Relaxed structures from a DFT study of CCHCHCCHC adsorbed on Ru(0001)

They can include metastable forms and reference structures, such as a clean host or a free molecule. Learned potentials proposed many of the starting structures, and made any amorphous part.

A slab (C6H3Ru64), relaxed in rev-vdW-DF2 with the first 32 atoms held:
73
Lattice="10.8425 0 0 -5.4212 9.3898 0 0 0 22.5" pbc="T T F"
Ru 0 1.565 6
Ru 2.711 1.565 6
Ru 5.421 1.565 6
Ru 8.132 1.565 6
Ru -1.355 3.912 6
Ru 1.355 3.912 6
Ru 4.066 3.912 6
Ru 6.777 3.912 6
Ru -2.711 6.26 6
Ru 0 6.26 6
Ru 2.711 6.26 6
Ru 5.421 6.26 6
Ru -4.066 8.607 6
Ru -1.355 8.607 6
Ru 1.355 8.607 6
Ru 4.066 8.607 6
Ru 1.355 0.783 8.138
Ru 4.066 0.783 8.138
Ru 6.777 0.783 8.138
Ru 9.487 0.783 8.138
Ru 0 3.13 8.138
Ru 2.711 3.13 8.138
Ru 5.421 3.13 8.138
Ru 8.132 3.13 8.138
Ru -1.355 5.477 8.138
Ru 1.355 5.477 8.138
Ru 4.066 5.477 8.138
Ru 6.777 5.477 8.138
Ru -2.711 7.825 8.138
Ru 0 7.825 8.138
Ru 2.711 7.825 8.138
Ru 5.421 7.825 8.138
Ru 5.424 1.553 10.243
Ru -1.332 3.903 10.229
Ru 8.147 1.534 10.266
Ru 0.003 1.57 10.279
Ru 2.727 1.554 10.278
Ru 1.34 3.909 10.281
Ru 4.055 3.919 10.256
Ru 6.801 3.922 10.263
Ru 0.017 6.249 10.268
Ru -2.717 6.262 10.282
Ru 2.725 6.26 10.269
Ru 5.427 6.252 10.266
Ru -4.063 8.603 10.274
Ru -1.35 8.616 10.28
Ru 1.341 8.602 10.271
Ru 4.074 8.593 10.276
Ru 9.487 0.723 12.336
Ru 1.376 0.795 12.343
Ru 2.655 3.149 12.327
Ru 5.397 3.201 12.327
Ru 1.403 5.496 12.33
Ru 4.045 5.48 12.324
Ru -0.005 7.775 12.328
Ru 2.695 7.83 12.33
Ru 5.435 7.821 12.33
Ru -2.707 7.872 12.34
Ru 6.859 0.718 12.394
Ru 4.024 0.764 12.446
Ru 0.035 3.123 12.441
Ru 8.087 3.052 12.393
Ru -1.369 5.537 12.355
Ru 6.793 5.506 12.442
C 5.488 1.561 13.596
C -1.367 3.908 13.625
C 6.908 3.512 14.011
C 5.774 2.717 14.42
C 7.394 4.772 14.548
C -1.985 4.883 14.469
H -1.44 5.5 15.191
H 5.13 3.017 15.257
H 6.861 5.298 15.351

A slab (C6H3Ru64), relaxed in rev-vdW-DF2 with the first 32 atoms held:
73
Lattice="10.8425 0 0 -5.4212 9.3898 0 0 0 22.5" pbc="T T F"
Ru 0 1.565 6
Ru 2.711 1.565 6
Ru 5.421 1.565 6
Ru 8.132 1.565 6
Ru -1.355 3.912 6
Ru 1.355 3.912 6
Ru 4.066 3.912 6
Ru 6.777 3.912 6
Ru -2.711 6.26 6
Ru 0 6.26 6
Ru 2.711 6.26 6
Ru 5.421 6.26 6
Ru -4.066 8.607 6
Ru -1.355 8.607 6
Ru 1.355 8.607 6
Ru 4.066 8.607 6
Ru 1.355 0.783 8.138
Ru 4.066 0.783 8.138
Ru 6.777 0.783 8.138
Ru 9.487 0.783 8.138
Ru 0 3.13 8.138
Ru 2.711 3.13 8.138
Ru 5.421 3.13 8.138
Ru 8.132 3.13 8.138
Ru -1.355 5.477 8.138
Ru 1.355 5.477 8.138
Ru 4.066 5.477 8.138
Ru 6.777 5.477 8.138
Ru -2.711 7.825 8.138
Ru 0 7.825 8.138
Ru 2.711 7.825 8.138
Ru 5.421 7.825 8.138
Ru 5.433 1.568 10.243
Ru 0.02 6.244 10.229
Ru 0.007 1.552 10.269
Ru 2.699 1.571 10.256
Ru 8.13 1.58 10.271
Ru -1.337 3.904 10.268
Ru 1.351 3.927 10.281
Ru 4.083 3.904 10.278
Ru 6.772 3.904 10.28
Ru -2.716 6.265 10.282
Ru 2.709 6.255 10.279
Ru 5.426 6.259 10.274
Ru -4.057 8.606 10.266
Ru -1.352 8.582 10.263
Ru 1.39 8.61 10.266
Ru 4.083 8.608 10.276
Ru 1.343 0.799 12.324
Ru 3.992 0.767 12.328
Ru 9.475 0.794 12.33
Ru 0.008 3.079 12.33
Ru 2.666 3.168 12.327
Ru 8.173 3.159 12.328
Ru 4.065 5.453 12.343
Ru 6.738 5.451 12.341
Ru 5.432 7.815 12.33
Ru 2.763 7.854 12.336
Ru 6.874 0.743 12.394
Ru 5.416 3.175 12.445
Ru -1.414 5.459 12.356
Ru 1.38 5.45 12.44
Ru -2.727 7.796 12.443
Ru 0.045 7.902 12.393
C 5.459 1.509 13.596
C 0 6.272 13.625
C -0.941 8.694 14.011
C 4.601 0.684 14.421
C -1.153 6.319 14.47
C -1.789 7.643 14.549
H -1.415 5.538 15.191
H 4.02 1.092 15.258
H -2.512 7.841 15.351

A slab (C6H3Ru64), relaxed in rev-vdW-DF2 with the first 32 atoms held:
73
Lattice="10.8425 0 0 -5.4212 9.3898 0 0 0 22.5" pbc="T T F"
Ru 0 1.565 6
Ru 2.711 1.565 6
Ru 5.421 1.565 6
Ru 8.132 1.565 6
Ru -1.355 3.912 6
Ru 1.355 3.912 6
Ru 4.066 3.912 6
Ru 6.777 3.912 6
Ru -2.711 6.26 6
Ru 0 6.26 6
Ru 2.711 6.26 6
Ru 5.421 6.26 6
Ru -4.066 8.607 6
Ru -1.355 8.607 6
Ru 1.355 8.607 6
Ru 4.066 8.607 6
Ru 1.355 0.783 8.138
Ru 4.066 0.783 8.138
Ru 6.777 0.783 8.138
Ru 9.487 0.783 8.138
Ru 0 3.13 8.138
Ru 2.711 3.13 8.138
Ru 5.421 3.13 8.138
Ru 8.132 3.13 8.138
Ru -1.355 5.477 8.138
Ru 1.355 5.477 8.138
Ru 4.066 5.477 8.138
Ru 6.777 5.477 8.138
Ru -2.711 7.825 8.138
Ru 0 7.825 8.138
Ru 2.711 7.825 8.138
Ru 5.421 7.825 8.138
Ru 1.365 3.933 10.234
Ru 4.06 3.901 10.221
Ru 2.69 6.261 10.243
Ru -4.03 8.605 10.244
Ru 1.362 8.61 10.244
Ru 5.43 1.539 10.268
Ru 0.016 1.561 10.27
Ru 2.721 1.564 10.291
Ru 8.137 1.552 10.273
Ru -1.344 3.906 10.271
Ru 6.806 3.94 10.256
Ru 5.425 6.239 10.264
Ru -2.709 6.261 10.28
Ru 0.009 6.26 10.282
Ru -1.337 8.604 10.258
Ru 4.075 8.599 10.273
Ru 1.333 0.749 12.325
Ru 6.835 0.735 12.329
Ru 9.494 0.828 12.338
Ru 0.034 3.129 12.325
Ru 5.501 3.11 12.323
Ru 8.171 3.121 12.32
Ru -1.348 5.464 12.334
Ru 1.338 5.456 12.334
Ru 0.033 7.832 12.328
Ru -2.656 7.862 12.328
Ru 2.675 3.081 12.41
Ru 6.806 5.487 12.445
Ru 2.759 7.808 12.435
Ru 5.477 7.832 12.365
Ru 4.065 0.808 12.461
Ru 4.033 5.434 12.45
C 4.057 2.461 13.705
C 4.092 7.05 13.717
C 5.092 4.66 14.029
C 4.985 3.275 14.442
C 5.275 7.029 14.506
C 5.936 5.713 14.563
H 5.545 7.813 15.222
H 5.606 2.871 15.252
H 6.669 5.518 15.357

A slab (C6H3Ru64), relaxed in rev-vdW-DF2 with the first 32 atoms held:
73
Lattice="10.8425 0 0 -5.4212 9.3898 0 0 0 22.5" pbc="T T F"
Ru 0 1.565 6
Ru 2.711 1.565 6
Ru 5.421 1.565 6
Ru 8.132 1.565 6
Ru -1.355 3.912 6
Ru 1.355 3.912 6
Ru 4.066 3.912 6
Ru 6.777 3.912 6
Ru -2.711 6.26 6
Ru 0 6.26 6
Ru 2.711 6.26 6
Ru 5.421 6.26 6
Ru -4.066 8.607 6
Ru -1.355 8.607 6
Ru 1.355 8.607 6
Ru 4.066 8.607 6
Ru 1.355 0.783 8.138
Ru 4.066 0.783 8.138
Ru 6.777 0.783 8.138
Ru 9.487 0.783 8.138
Ru 0 3.13 8.138
Ru 2.711 3.13 8.138
Ru 5.421 3.13 8.138
Ru 8.132 3.13 8.138
Ru -1.355 5.477 8.138
Ru 1.355 5.477 8.138
Ru 4.066 5.477 8.138
Ru 6.777 5.477 8.138
Ru -2.711 7.825 8.138
Ru 0 7.825 8.138
Ru 2.711 7.825 8.138
Ru 5.421 7.825 8.138
Ru 1.366 8.607 10.246
Ru 0.012 1.566 10.27
Ru 2.719 1.562 10.263
Ru 5.424 1.565 10.274
Ru 8.139 1.566 10.266
Ru -1.346 3.917 10.264
Ru 1.369 3.899 10.268
Ru 4.074 3.91 10.264
Ru 6.78 3.901 10.27
Ru 0.008 6.243 10.255
Ru -2.707 6.256 10.278
Ru 2.717 6.268 10.27
Ru 5.426 6.265 10.26
Ru -4.054 8.61 10.257
Ru -1.364 8.607 10.304
Ru 4.072 8.604 10.293
Ru 9.501 0.829 12.324
Ru 0.01 3.137 12.332
Ru 2.728 3.115 12.334
Ru 5.421 3.124 12.336
Ru 8.143 3.147 12.33
Ru -1.341 5.448 12.324
Ru 1.369 5.432 12.321
Ru 6.771 5.425 12.319
Ru 4.068 5.525 12.333
Ru 4.097 0.792 12.437
Ru 1.367 0.918 12.39
Ru 6.792 0.927 12.368
Ru -0.004 7.778 12.356
Ru 2.772 7.795 12.426
Ru 5.337 7.798 12.396
Ru -2.698 7.734 12.475
C 1.421 8.747 13.575
C -4.185 8.759 13.581
C -1.005 8.889 14.071
C 0.327 8.437 14.438
C -3.452 8.088 14.598
C -2.043 8.076 14.695
H -3.978 7.35 15.216
H 0.453 7.724 15.265
H -1.666 7.292 15.367

A slab (C6H3Ru64), relaxed in rev-vdW-DF2 with the first 32 atoms held:
73
Lattice="10.8425 0 0 -5.4212 9.3898 0 0 0 22.5" pbc="T T F"
Ru 0 1.565 6
Ru 2.711 1.565 6
Ru 5.421 1.565 6
Ru 8.132 1.565 6
Ru -1.355 3.912 6
Ru 1.355 3.912 6
Ru 4.066 3.912 6
Ru 6.777 3.912 6
Ru -2.711 6.26 6
Ru 0 6.26 6
Ru 2.711 6.26 6
Ru 5.421 6.26 6
Ru -4.066 8.607 6
Ru -1.355 8.607 6
Ru 1.355 8.607 6
Ru 4.066 8.607 6
Ru 1.355 0.783 8.138
Ru 4.066 0.783 8.138
Ru 6.777 0.783 8.138
Ru 9.487 0.783 8.138
Ru 0 3.13 8.138
Ru 2.711 3.13 8.138
Ru 5.421 3.13 8.138
Ru 8.132 3.13 8.138
Ru -1.355 5.477 8.138
Ru 1.355 5.477 8.138
Ru 4.066 5.477 8.138
Ru 6.777 5.477 8.138
Ru -2.711 7.825 8.138
Ru 0 7.825 8.138
Ru 2.711 7.825 8.138
Ru 5.421 7.825 8.138
Ru -2.716 6.242 10.25
Ru 0.014 1.558 10.279
Ru 2.71 1.58 10.255
Ru 5.432 1.559 10.281
Ru 8.135 1.559 10.27
Ru -1.347 3.906 10.27
Ru 1.365 3.901 10.271
Ru 4.075 3.91 10.269
Ru 6.781 3.892 10.268
Ru 0.003 6.251 10.264
Ru 2.714 6.271 10.276
Ru 5.42 6.266 10.275
Ru -4.052 8.601 10.257
Ru -1.358 8.603 10.266
Ru 1.366 8.599 10.251
Ru 4.07 8.595 10.292
Ru 9.501 0.823 12.324
Ru 0.007 3.135 12.328
Ru 5.435 3.132 12.336
Ru 8.139 3.128 12.334
Ru 2.73 3.171 12.326
Ru 1.353 5.44 12.323
Ru 6.779 5.431 12.316
Ru -1.36 5.451 12.328
Ru 4.059 5.513 12.34
Ru 1.384 0.844 12.377
Ru 4.088 0.85 12.423
Ru 6.796 0.908 12.378
Ru -2.675 7.727 12.358
Ru -0.071 7.763 12.402
Ru 2.772 7.789 12.442
Ru 5.371 7.804 12.441
C -4.017 8.526 13.597
C 1.394 8.7 13.584
C -0.991 8.972 14.032
C 1.926 0.126 14.481
C 0.284 8.472 14.471
C 3.364 0.284 14.657
H 1.284 0.625 15.216
H 0.362 7.846 15.369
H 3.668 0.955 15.471
